Relaxed surfaces of Mg2NiCuZn2 (C2/m)

Miller indices refer to the conventional cell with roughly a = 8.7 Å, b = 5.0 Å, c = 5.0 Å, beta = 125.3°. A slab's termination, or an adsorbate's site, needn't be the most stable one. Unless it was free, the lattice is the bulk crystal's, which may come from another functional.

A (110) slab (4 Cu, 8 Mg, 4 Ni and 8 Zn atoms), relaxed in RPBE:
24
Lattice="5.0675 0 0 -0.194 8.9095 0 0 0 22.5882" pbc="T T F"
Zn 4.818 7.343 7.198
Mg 0.064 1.46 7.893
Mg 2.365 5.947 7.87
Zn 3.776 3.728 8.982
Cu 1.287 3.715 9.196
Zn 1.203 8.242 9.176
Ni -0.055 5.97 9.256
Cu 3.717 8.239 9.298
Ni 2.598 1.551 9.354
Mg 0.063 1.558 10.832
Mg 2.499 6.01 10.803
Zn -0.035 4.462 11.226
Zn 2.633 0.065 11.362
Mg 2.535 2.968 11.756
Mg -0.095 7.426 11.786
Ni 0 2.976 13.234
Cu 3.754 5.197 13.29
Ni 2.459 7.466 13.332
Cu 1.311 0.812 13.392
Zn 1.201 5.194 13.412
Zn 3.89 0.799 13.606
Mg 2.534 3.067 14.695
Mg 0.039 7.49 14.719
Zn 2.653 6.093 15.39

A (110) slab with H added as an adsorbate (4 Cu, 1 H, 8 Mg, 4 Ni and 8 Zn atoms), relaxed in RPBE with the first 15 atoms held:
25
Lattice="5.0675 0 0 -0.194 8.9095 0 0 0 22.5882" pbc="T T F"
Zn 4.818 7.343 5.948
Mg 0.064 1.46 6.643
Mg 2.365 5.947 6.62
Zn 3.776 3.728 7.732
Cu 1.287 3.715 7.946
Zn 1.203 8.242 7.926
Ni -0.055 5.97 8.006
Cu 3.717 8.239 8.048
Ni 2.598 1.551 8.104
Mg 0.063 1.558 9.582
Mg 2.499 6.01 9.553
Zn -0.035 4.462 9.976
Zn 2.633 0.065 10.112
Mg 2.535 2.968 10.506
Mg -0.095 7.426 10.536
Cu 3.752 5.206 12.029
Ni -0.005 2.976 12.07
Zn 1.199 5.213 12.129
Ni 2.442 7.478 12.109
Cu 1.305 0.783 12.179
Zn 3.859 0.779 12.297
H 0.725 2.088 13.204
Mg 2.596 3.138 13.45
Mg -0.001 7.432 13.45
Zn 2.624 6.058 14.142

A (110) slab with H added as an adsorbate (4 Cu, 1 H, 8 Mg, 4 Ni and 8 Zn atoms), relaxed in RPBE with the first 15 atoms held:
25
Lattice="5.0675 0 0 -0.194 8.9095 0 0 0 22.5882" pbc="T T F"
Zn 4.818 7.343 5.948
Mg 0.064 1.46 6.643
Mg 2.365 5.947 6.62
Zn 3.776 3.728 7.732
Cu 1.287 3.715 7.946
Zn 1.203 8.242 7.926
Ni -0.055 5.97 8.006
Cu 3.717 8.239 8.048
Ni 2.598 1.551 8.104
Mg 0.063 1.558 9.582
Mg 2.499 6.01 9.553
Zn -0.035 4.462 9.976
Zn 2.633 0.065 10.112
Mg 2.535 2.968 10.506
Mg -0.095 7.426 10.536
Cu 3.758 5.261 12.016
Cu 1.339 0.816 12.119
Ni -0.013 2.997 12.116
Zn 1.205 5.226 12.143
Ni 2.465 7.501 12.123
Zn 3.904 0.792 12.314
Mg 2.544 3.137 13.445
H 4.531 2.482 13.512
Mg 0.02 7.473 13.456
Zn 2.621 6.076 14.153

A (110) slab (4 Cu, 8 Mg, 4 Ni and 8 Zn atoms), relaxed in RPBE with the first 15 atoms held:
24
Lattice="5.0675 0 0 -0.194 8.9095 0 0 0 22.5882" pbc="T T F"
Zn 4.818 7.343 5.948
Mg 0.064 1.46 6.643
Mg 2.365 5.947 6.62
Zn 3.776 3.728 7.732
Cu 1.287 3.715 7.946
Zn 1.203 8.242 7.926
Ni -0.055 5.97 8.006
Cu 3.717 8.239 8.048
Ni 2.598 1.551 8.104
Mg 0.063 1.558 9.582
Mg 2.499 6.01 9.553
Zn -0.035 4.462 9.976
Zn 2.633 0.065 10.112
Mg 2.535 2.968 10.506
Mg -0.095 7.426 10.536
Ni -0.026 3.019 11.993
Ni 2.428 7.403 11.993
Cu 1.286 0.842 12.079
Cu 3.675 5.194 12.061
Zn 3.895 0.819 12.337
Zn 1.156 5.271 12.346
Zn 4.644 7.347 13.259
Mg 2.464 2.962 13.437
Mg 1.992 8.5 14.264

A (22-1) slab (8 Cu, 16 Mg, 8 Ni and 16 Zn atoms), relaxed in RPBE:
48
Lattice="5.0776 0 0 0.4502 16.9079 0 0 0 23.0164" pbc="T T F"
Cu 1.334 2.002 7.466
Zn 5.082 4.013 8.043
Mg 1.487 6.526 8.099
Mg 4.276 14.835 8.08
Zn 1.822 16.542 8.085
Zn 4.057 8.2 8.228
Zn 2.888 12.25 8.18
Mg 3.809 1.257 8.364
Ni 2.501 3.934 8.458
Mg 1.411 9.718 8.534
Ni 5.33 12.305 8.546
Cu 3.936 5.858 9.342
Cu 1.674 14.261 9.286
Mg 1.373 1.975 10.172
Mg 4.103 10.44 10.239
Zn 0.462 16.23 10.304
Zn 3.944 3.539 10.391
Zn 2.726 7.802 10.416
Ni 3.006 16.18 10.365
Ni 5.272 7.774 10.469
Zn 1.613 11.991 10.504
Mg 1.357 5.073 10.71
Mg 4.127 13.499 10.737
Cu 3.863 1.235 11.422
Cu 1.524 9.702 11.595
Mg 4.03 5.863 12.307
Mg 1.711 14.345 12.28
Ni 0.115 3.162 12.548
Zn 4.225 15.853 12.512
Zn 2.661 3.134 12.6
Zn 1.443 7.397 12.625
Zn 5.375 11.614 12.712
Ni 2.832 11.664 12.652
Mg 1.284 0.496 12.777
Mg 4.014 8.961 12.844
Cu 1.452 5.078 13.674
Cu 4.164 13.583 13.731
Mg 3.976 1.218 14.482
Ni 0.508 15.539 14.47
Ni 2.886 7.002 14.558
Mg 1.578 9.679 14.652
Zn 1.331 2.736 14.789
Zn 2.95 15.594 14.836
Mg 3.9 4.411 14.917
Zn 4.016 11.302 14.931
Mg 1.562 13.009 14.937
Zn 0.306 6.923 14.974
Cu 4.053 8.935 15.551

A (22-1) slab with H added as an adsorbate (8 Cu, 1 H, 16 Mg, 8 Ni and 16 Zn atoms), relaxed in RPBE with the first 27 atoms held:
49
Lattice="5.0776 0 0 0.4502 16.9079 0 0 0 23.0164" pbc="T T F"
Cu 1.334 2.002 6.216
Zn 5.082 4.013 6.793
Mg 1.487 6.526 6.849
Mg 4.276 14.835 6.83
Zn 1.822 16.542 6.835
Zn 2.888 12.25 6.93
Zn 4.057 8.2 6.978
Mg 3.809 1.257 7.114
Ni 2.501 3.934 7.208
Mg 1.411 9.718 7.284
Ni 5.33 12.305 7.296
Cu 1.674 14.261 8.036
Cu 3.936 5.858 8.092
Mg 1.373 1.975 8.922
Mg 4.103 10.44 8.989
Zn 3.944 3.539 9.141
Zn 0.462 16.23 9.054
Ni 3.006 16.18 9.115
Zn 2.726 7.802 9.166
Ni 5.272 7.774 9.219
Zn 1.613 11.991 9.254
Mg 1.357 5.073 9.46
Mg 4.127 13.499 9.487
Cu 3.863 1.235 10.172
Cu 1.524 9.702 10.345
Mg 1.711 14.345 11.03
Mg 4.03 5.863 11.057
Zn 2.658 3.139 11.337
Ni 0.114 3.163 11.297
Zn 4.25 15.85 11.289
Zn 1.438 7.398 11.371
Ni 2.807 11.666 11.403
Mg 1.297 0.484 11.505
Zn 5.353 11.611 11.452
Mg 4.01 8.965 11.585
Cu 1.449 5.083 12.42
Cu 4.123 13.584 12.445
Mg 4.002 1.23 13.217
Ni 2.878 7.011 13.308
Ni 0.543 15.483 13.274
Mg 1.569 9.693 13.391
Zn 1.346 2.745 13.523
Mg 3.894 4.403 13.65
Zn 3.003 15.651 13.596
Zn 0.3 6.93 13.715
Zn 3.995 11.322 13.674
Mg 1.502 12.995 13.68
Cu 4.05 8.948 14.284
H 1.47 15.096 14.529

A (22-1) slab with H added as an adsorbate (8 Cu, 1 H, 16 Mg, 8 Ni and 16 Zn atoms), relaxed in RPBE with the first 27 atoms held:
49
Lattice="5.0776 0 0 0.4502 16.9079 0 0 0 23.0164" pbc="T T F"
Cu 1.334 2.002 6.216
Zn 5.082 4.013 6.793
Mg 1.487 6.526 6.849
Mg 4.276 14.835 6.83
Zn 1.822 16.542 6.835
Zn 2.888 12.25 6.93
Zn 4.057 8.2 6.978
Mg 3.809 1.257 7.114
Ni 2.501 3.934 7.208
Mg 1.411 9.718 7.284
Ni 5.33 12.305 7.296
Cu 1.674 14.261 8.036
Cu 3.936 5.858 8.092
Mg 1.373 1.975 8.922
Mg 4.103 10.44 8.989
Zn 3.944 3.539 9.141
Zn 0.462 16.23 9.054
Ni 3.006 16.18 9.115
Zn 2.726 7.802 9.166
Ni 5.272 7.774 9.219
Zn 1.613 11.991 9.254
Mg 1.357 5.073 9.46
Mg 4.127 13.499 9.487
Cu 3.863 1.235 10.172
Cu 1.524 9.702 10.345
Mg 1.711 14.345 11.03
Mg 4.03 5.863 11.057
Zn 2.655 3.132 11.336
Ni 0.113 3.172 11.289
Zn 4.222 15.843 11.255
Zn 1.475 7.395 11.384
Zn 5.363 11.624 11.439
Ni 2.817 11.66 11.405
Mg 1.283 0.493 11.509
Mg 4.014 8.964 11.591
Cu 1.453 5.076 12.414
Cu 4.161 13.573 12.488
Mg 3.981 1.217 13.208
Ni 0.504 15.533 13.213
Ni 2.847 6.99 13.421
Mg 1.551 9.698 13.393
Zn 1.329 2.736 13.523
Mg 3.881 4.385 13.639
Zn 2.946 15.592 13.568
Zn 0.293 6.915 13.68
Zn 4.026 11.279 13.655
Mg 1.563 12.996 13.668
Cu 4.035 8.948 14.328
H 3.221 7.551 14.862

A (11-2) slab (8 Cu, 16 Mg, 8 Ni and 16 Zn atoms), relaxed in RPBE:
48
Lattice="5.0776 0 0 0.2589 16.7754 0 0 0 23.0851" pbc="T T F"
Zn 4.004 1.875 7.232
Mg 1.459 5.833 8.033
Mg 4.104 14.124 8.071
Zn 2.773 16.75 8.133
Cu 3.937 4.11 8.248
Zn 0.205 8.54 8.218
Mg 1.324 2.695 8.444
Cu 1.41 12.368 8.387
Ni 5.257 16.75 8.438
Ni 2.626 8.417 8.523
Mg 3.876 11.008 8.566
Zn 3.98 6.492 9.22
Zn 1.527 14.804 9.247
Mg 3.933 1.871 10.189
Mg 1.475 10.249 10.23
Cu 1.362 0.35 10.419
Ni 0.146 4.603 10.394
Zn 2.684 4.583 10.383
Cu 4.01 8.735 10.518
Ni 2.775 12.939 10.461
Zn 0.218 12.964 10.485
Mg 4.056 15.652 10.737
Mg 1.398 7.272 10.756
Zn 1.4 2.667 11.474
Zn 4.032 11.036 11.611
Mg 4.035 6.431 12.329
Mg 1.635 14.827 12.348
Zn 0.137 0.74 12.6
Ni 2.657 0.764 12.624
Cu 1.422 4.968 12.567
Ni 0.209 9.1 12.691
Zn 2.748 9.12 12.702
Cu 4.07 13.353 12.666
Mg 3.957 3.454 12.855
Mg 1.499 11.832 12.896
Zn 4.165 15.674 13.838
Zn 1.452 7.211 13.865
Mg 1.556 2.695 14.519
Ni 2.806 5.286 14.562
Mg 4.108 11.008 14.641
Ni 0.434 13.728 14.647
Cu 4.023 1.336 14.698
Cu 1.496 9.593 14.837
Zn 0.15 5.164 14.867
Zn 2.918 13.728 14.952
Mg 1.587 16.355 15.014
Mg 3.973 7.87 15.052
Zn 1.428 11.828 15.853

A (11-2) slab with H added as an adsorbate (8 Cu, 1 H, 16 Mg, 8 Ni and 16 Zn atoms), relaxed in RPBE with the first 27 atoms held:
49
Lattice="5.0776 0 0 0.2589 16.7754 0 0 0 23.0851" pbc="T T F"
Zn 4.004 1.875 5.982
Mg 1.459 5.833 6.783
Mg 4.104 14.124 6.821
Zn 2.773 16.75 6.883
Cu 3.937 4.11 6.998
Zn 0.205 8.54 6.968
Cu 1.41 12.368 7.137
Mg 1.324 2.695 7.194
Ni 5.257 16.75 7.188
Ni 2.626 8.417 7.273
Mg 3.876 11.008 7.316
Zn 3.98 6.492 7.97
Zn 1.527 14.804 7.997
Mg 3.933 1.871 8.939
Mg 1.475 10.249 8.98
Ni 0.146 4.603 9.144
Zn 2.684 4.583 9.133
Cu 1.362 0.35 9.169
Ni 2.775 12.939 9.211
Zn 0.218 12.964 9.235
Cu 4.01 8.735 9.268
Mg 1.398 7.272 9.506
Mg 4.056 15.652 9.487
Zn 1.4 2.667 10.224
Zn 4.032 11.036 10.361
Mg 4.035 6.431 11.079
Mg 1.635 14.827 11.098
Zn 0.127 0.73 11.307
Cu 1.409 4.963 11.317
Ni 0.204 9.101 11.43
Zn 2.739 9.126 11.444
Cu 4.06 13.347 11.417
Ni 2.657 0.804 11.463
Mg 3.942 3.444 11.592
Mg 1.491 11.833 11.639
Zn 4.135 15.665 12.544
Zn 1.45 7.219 12.592
Mg 1.563 2.676 13.281
Ni 2.787 5.283 13.308
Mg 4.089 11.015 13.379
Ni 0.419 13.744 13.389
Cu 4.077 1.302 13.493
Zn 0.136 5.182 13.601
Cu 1.487 9.604 13.579
Zn 2.902 13.74 13.706
Mg 1.552 16.375 13.749
Mg 3.973 7.893 13.786
H 0.315 1.367 14.491
Zn 1.398 11.843 14.599

A (11-2) slab with H added as an adsorbate (8 Cu, 1 H, 16 Mg, 8 Ni and 16 Zn atoms), relaxed in RPBE with the first 27 atoms held:
49
Lattice="5.0776 0 0 0.2589 16.7754 0 0 0 23.0851" pbc="T T F"
Zn 4.004 1.875 5.982
Mg 1.459 5.833 6.783
Mg 4.104 14.124 6.821
Zn 2.773 16.75 6.883
Cu 3.937 4.11 6.998
Zn 0.205 8.54 6.968
Cu 1.41 12.368 7.137
Mg 1.324 2.695 7.194
Ni 5.257 16.75 7.188
Ni 2.626 8.417 7.273
Mg 3.876 11.008 7.316
Zn 3.98 6.492 7.97
Zn 1.527 14.804 7.997
Mg 3.933 1.871 8.939
Mg 1.475 10.249 8.98
Ni 0.146 4.603 9.144
Zn 2.684 4.583 9.133
Cu 1.362 0.35 9.169
Ni 2.775 12.939 9.211
Zn 0.218 12.964 9.235
Cu 4.01 8.735 9.268
Mg 1.398 7.272 9.506
Mg 4.056 15.652 9.487
Zn 1.4 2.667 10.224
Zn 4.032 11.036 10.361
Mg 4.035 6.431 11.079
Mg 1.635 14.827 11.098
Zn 0.137 0.733 11.341
Cu 1.443 4.963 11.347
Ni 2.658 0.772 11.385
Ni 0.183 9.1 11.442
Zn 2.723 9.123 11.443
Cu 4.063 13.348 11.417
Mg 3.962 3.459 11.587
Mg 1.492 11.829 11.642
Zn 1.413 7.21 12.57
Zn 4.154 15.669 12.577
Mg 1.588 2.672 13.264
Cu 4.049 1.323 13.441
Ni 2.834 5.348 13.352
Mg 4.084 10.993 13.381
Ni 0.427 13.726 13.393
Zn 0.202 5.091 13.626
Cu 1.471 9.584 13.582
Zn 2.911 13.72 13.697
Mg 3.93 7.885 13.779
Mg 1.581 16.352 13.752
H 3.784 5.77 14.568
Zn 1.402 11.821 14.601
